Relaxed surfaces of YN5Zr2 (P4/mmm)

Miller indices refer to the conventional cell with roughly a = 3.3 Å, c = 10.2 Å. A slab's termination, or an adsorbate's site, needn't be the most stable one. Unless it was free, the lattice is the bulk crystal's, which may come from another functional.

A (001) slab (5 N, 1 Y and 2 Zr atoms), relaxed in r2SCAN with the first 4 atoms held:
8
Lattice="3.2494 0 0 0 3.2494 0 0 0 23.4756" pbc="T T F"
Zr 0 0 11.027
N 1.625 1.625 11.06
N 0 0 13.426
Y 1.625 1.625 13.426
N 0 0 7.596
N 0 0 8.705
Zr 0 0 15.668
N 1.625 1.625 15.858

A (110) slab (25 N, 5 Y and 10 Zr atoms), relaxed in r2SCAN:
40
Lattice="4.5954 0 0 0 10.418 0 0 0 24.4908" pbc="T T F"
Y 0 0 7.487
N 2.298 0 7.592
N 2.298 4.633 7.62
N 2.298 5.785 7.62
N 0 2.309 7.801
Zr 2.298 2.4 7.837
Zr 2.298 8.018 7.837
N 0 8.109 7.801
N 0 0 9.884
Y 2.298 0 9.936
N 2.298 2.369 9.91
N 2.298 8.049 9.91
Zr 0 2.366 9.977
N 0 4.645 10.037
N 0 5.773 10.037
Zr 0 8.052 9.977
Y 0 0 12.245
N 2.298 0 12.245
N 0 2.344 12.245
Zr 2.298 2.403 12.245
N 2.298 4.638 12.245
N 2.298 5.78 12.245
Zr 2.298 8.015 12.245
N 0 8.074 12.245
Zr 0 2.366 14.514
N 0 4.645 14.453
N 0 5.773 14.453
Zr 0 8.052 14.514
N 0 0 14.607
Y 2.298 0 14.555
N 2.298 2.369 14.581
N 2.298 8.049 14.581
N 0 2.309 16.69
Zr 2.298 2.4 16.653
Zr 2.298 8.018 16.653
N 0 8.109 16.69
N 2.298 0 16.899
N 2.298 4.633 16.871
N 2.298 5.785 16.871
Y 0 0 17.003

A (112) slab (25 N, 5 Y and 10 Zr atoms), relaxed in r2SCAN:
40
Lattice="4.5954 0 0 0 11.3865 0 0 0 25.6458" pbc="T T F"
N 0 6.442 7.767
Zr 2.298 6.51 7.852
N 2.298 8.472 8.465
Y 0 8.725 8.506
N 0 2.282 8.57
N 0 3.308 8.993
N 2.298 5.582 9.668
N 0 10.649 9.73
Zr 0 5.544 9.787
Zr 2.298 10.892 9.875
N 2.298 1.517 10.412
N 0 7.703 10.654
Y 2.298 7.696 10.757
N 2.298 2.587 10.898
N 2.298 9.865 11.646
Zr 0 9.822 11.733
Zr 2.298 4.491 11.775
N 0 4.616 11.849
N 0 0.534 12.617
Y 0 6.75 12.823
N 2.298 6.75 12.823
N 0 1.579 13.029
N 0 8.884 13.797
Zr 0 3.678 13.912
Zr 2.298 9.009 13.871
N 2.298 3.635 13.999
N 2.298 10.912 14.748
Y 2.298 5.804 14.889
N 0 5.797 14.992
N 2.298 0.596 15.233
Zr 2.298 2.607 15.771
N 0 2.85 15.916
Zr 0 7.956 15.859
N 2.298 7.918 15.978
N 0 10.192 16.652
Y 0 4.775 17.139
N 0 11.218 17.076
N 2.298 5.028 17.181
Zr 2.298 6.99 17.794
N 0 7.058 17.879

A (111) slab (25 N, 5 Y and 10 Zr atoms), relaxed in r2SCAN with the first 16 atoms held:
40
Lattice="4.5954 0 0 2.2977 10.6684 0 0 0 26.0359" pbc="T T F"
N 2.298 9.679 11.138
Y 4.595 9.679 11.138
N 2.298 1.321 11.647
Zr 4.595 1.353 11.655
N 4.595 3.543 12.138
N 4.595 4.651 12.382
Zr 4.595 6.841 12.865
N 2.298 6.873 12.872
Y 2.298 9.184 13.382
N 4.595 9.184 13.382
N 4.595 0.826 13.891
Zr 2.298 0.858 13.898
N 2.298 3.048 14.381
N 2.298 4.156 14.626
Zr 2.298 6.346 15.109
N 4.595 6.379 15.116
N 4.595 4.544 7.551
N 4.595 5.601 7.882
N 2.299 7.898 8.527
Zr 4.595 7.896 8.584
N 4.595 10.095 8.824
Y 2.298 10.203 8.766
N 4.596 1.704 9.529
Zr 2.297 1.809 9.605
N 2.298 3.96 9.952
N 2.298 5.089 10.184
Zr 2.298 7.257 10.644
N 4.595 7.356 10.568
Y 4.595 8.687 15.615
N 2.298 8.609 15.696
Zr 4.595 0.492 16.134
N 2.298 0.323 16.218
N 4.595 2.589 16.506
N 4.595 3.731 16.748
Zr 4.596 5.786 17.127
N 2.297 5.985 17.262
Y 2.298 8.153 17.995
N 4.595 8.399 17.985
Zr 4.596 10.452 18.194
N 2.297 10.514 18.262

A (113) slab (30 N, 6 Y and 12 Zr atoms), relaxed in r2SCAN with the first 22 atoms held:
48
Lattice="4.5954 0 0 2.2977 12.492 0 0 0 27.5291" pbc="T T F"
Zr 2.298 2.884 11.482
N 4.595 2.912 11.501
N 2.298 11.292 11.535
N 2.298 8.126 12.196
Zr 4.595 8.154 12.214
N 2.298 12.238 12.161
N 2.298 4.885 12.806
Y 4.595 4.885 12.806
N 2.298 1.644 13.417
Zr 4.595 1.616 13.399
N 4.595 10.024 13.452
Zr 2.298 6.886 14.13
N 4.595 6.858 14.112
N 4.595 10.97 14.078
Y 2.298 3.617 14.723
N 4.595 3.617 14.723
Zr 2.298 0.348 15.315
N 4.595 0.376 15.333
N 2.298 8.756 15.368
N 2.298 5.59 16.028
Zr 4.595 5.618 16.047
N 2.298 9.702 15.994
N 4.595 5.372 7.76
Zr 2.298 5.428 7.886
N 2.298 7.294 8.793
Y 4.595 7.536 8.827
N 2.298 4.172 9.549
Zr 4.595 4.277 9.671
N 4.595 12.448 9.669
N 2.298 0.889 10.276
N 4.595 9.243 10.337
Zr 2.298 9.378 10.525
N 4.595 6.149 10.775
Y 2.298 6.169 10.913
Y 4.595 2.343 16.619
N 2.298 2.304 16.712
Zr 2.298 11.63 17.015
N 4.595 11.725 17.174
N 4.595 7.586 17.262
Zr 2.298 4.289 17.899
N 4.595 8.508 17.887
N 4.595 4.296 17.999
Y 2.298 0.957 18.669
N 4.595 1.167 18.701
N 2.298 6.338 19.109
Zr 4.595 3.032 19.641
N 2.298 7.29 19.677
N 2.298 3.081 19.757

A (113) slab (30 N, 6 Y and 12 Zr atoms), relaxed in r2SCAN with the first 24 atoms held:
48
Lattice="4.5954 0 0 2.2977 12.492 0 0 0 29.3924" pbc="T T F"
N 2.298 8.126 12.196
Zr 4.595 8.154 12.214
N 2.298 12.238 12.161
N 2.298 4.885 12.806
Y 4.595 4.885 12.806
N 2.298 1.644 13.417
Zr 4.595 1.616 13.399
N 4.595 10.024 13.452
Zr 2.298 6.886 14.13
N 4.595 6.858 14.112
N 4.595 10.97 14.078
Y 2.298 3.617 14.723
N 4.595 3.617 14.723
Zr 2.298 0.348 15.315
N 4.595 0.376 15.333
N 2.298 8.756 15.368
N 2.298 5.59 16.028
Zr 4.595 5.618 16.047
N 2.298 9.702 15.994
N 2.298 2.349 16.639
Y 4.595 2.349 16.639
Zr 2.298 11.572 17.231
N 4.595 11.6 17.25
N 4.595 7.488 17.284
N 4.595 5.367 7.767
Zr 2.297 5.42 7.895
N 2.298 7.302 8.788
Y 4.595 7.538 8.818
N 2.298 4.169 9.569
Zr 4.595 4.288 9.688
N 4.596 9.261 10.316
Zr 2.297 9.364 10.508
N 4.596 6.169 10.784
Y 2.298 6.191 10.899
N 4.595 2.892 11.482
Zr 2.298 3.006 11.583
N 2.298 11.247 11.57
Zr 2.298 4.292 17.908
N 4.595 8.394 17.936
N 4.595 4.319 17.995
N 4.595 1.027 18.649
Y 2.298 0.947 18.667
N 2.297 6.292 19.188
N 2.298 3.031 19.71
Zr 4.595 3.027 19.65
N 2.296 7.233 19.771
N 4.596 4.706 21.303
N 4.597 5.443 22.132

A (322) slab (60 N, 12 Y and 24 Zr atoms), relaxed in r2SCAN with the first 37 atoms held:
96
Lattice="10.913 0 0 2.9026 11.3508 0 0 0 26.0532" pbc="T T F"
N 5.399 5.131 11.202
N 8.171 2.097 11.34
N 3.71 7.889 11.258
N 12.848 10.668 11.299
N 6.482 4.854 11.396
Y 10.429 1.519 11.743
Zr 4.226 10.082 11.708
Zr 8.622 4.307 11.778
N 1.775 0.941 12.146
N 6.366 9.535 12.09
N 10.913 3.721 12.187
N 9.138 6.5 12.228
N 7.449 9.258 12.284
Zr 2.291 3.135 12.596
Y 11.397 5.923 12.631
Zr 9.59 8.71 12.666
N 4.431 2.588 12.978
N 2.742 5.345 13.034
N 11.881 8.125 13.075
N 10.106 10.904 13.116
N 5.514 2.311 13.172
Zr 3.258 7.539 13.484
Y 12.364 10.327 13.519
Zr 7.655 1.763 13.554
N 5.399 6.992 13.866
N 3.71 9.749 13.922
N 9.945 1.178 13.963
N 8.171 3.957 14.004
N 6.482 6.715 14.06
Zr 1.323 0.592 14.372
Y 10.429 3.38 14.407
Zr 8.622 6.167 14.442
N 3.464 0.044 14.754
N 1.775 2.802 14.81
N 10.913 5.581 14.851
N 9.138 8.361 14.892
N 7.449 11.118 14.948
N 7.514 10.775 7.501
N 8.466 10.319 7.832
Y 12.364 6.707 8.036
N 10.251 7.432 8.043
N 5.515 3.077 8.365
Zr 3.667 4.032 8.537
Zr 10.588 9.411 8.477
N 12.905 8.78 8.598
N 6.618 2.808 8.681
N 3.659 6.055 8.737
N 8.28 0.2 8.846
Y 13.382 11.023 8.927
Zr 8.56 2.374 9.279
Zr 4.168 8.209 9.259
N 11.022 1.784 9.513
N 6.316 7.635 9.511
N 7.403 7.311 9.625
N 4.612 10.434 9.605
N 9.183 4.561 9.709
Y 11.398 3.979 9.812
Zr 9.592 6.708 9.882
Zr 2.207 1.162 10.048
N 4.427 0.838 10.229
N 2.785 3.524 10.34
N 11.877 6.235 10.287
N 10.107 9.099 10.433
N 5.512 0.562 10.461
Zr 3.215 5.715 10.916
Y 12.352 8.465 10.876
Zr 10.519 11.294 10.952
Zr 2.288 4.989 15.2
Zr 9.66 10.548 15.235
Y 11.398 7.805 15.269
N 4.406 4.285 15.67
N 2.694 7.161 15.747
N 7.188 1.373 15.76
N 5.495 4.033 15.884
N 11.879 10.033 15.851
Zr 7.741 3.707 16.065
Zr 3.222 9.543 16.287
N 0.805 0.352 16.447
Y 9.436 0.922 16.504
N 8.233 5.795 16.542
N 9.83 3.132 16.611
N 5.43 8.894 16.554
N 6.509 8.567 16.664
Zr 1.427 2.532 16.852
Zr 8.717 8.049 16.903
Y 10.362 5.199 17.218
N 1.69 4.693 17.323
N 9.124 10.117 17.346
N 3.441 2.188 17.542
N 10.874 7.449 17.555
Zr 6.444 0.822 17.717
Zr 2.107 6.901 17.695
N 4.509 1.979 17.945
N 2.59 8.833 18.122
Y 11.37 9.678 18.175
N 8.211 0.56 18.44
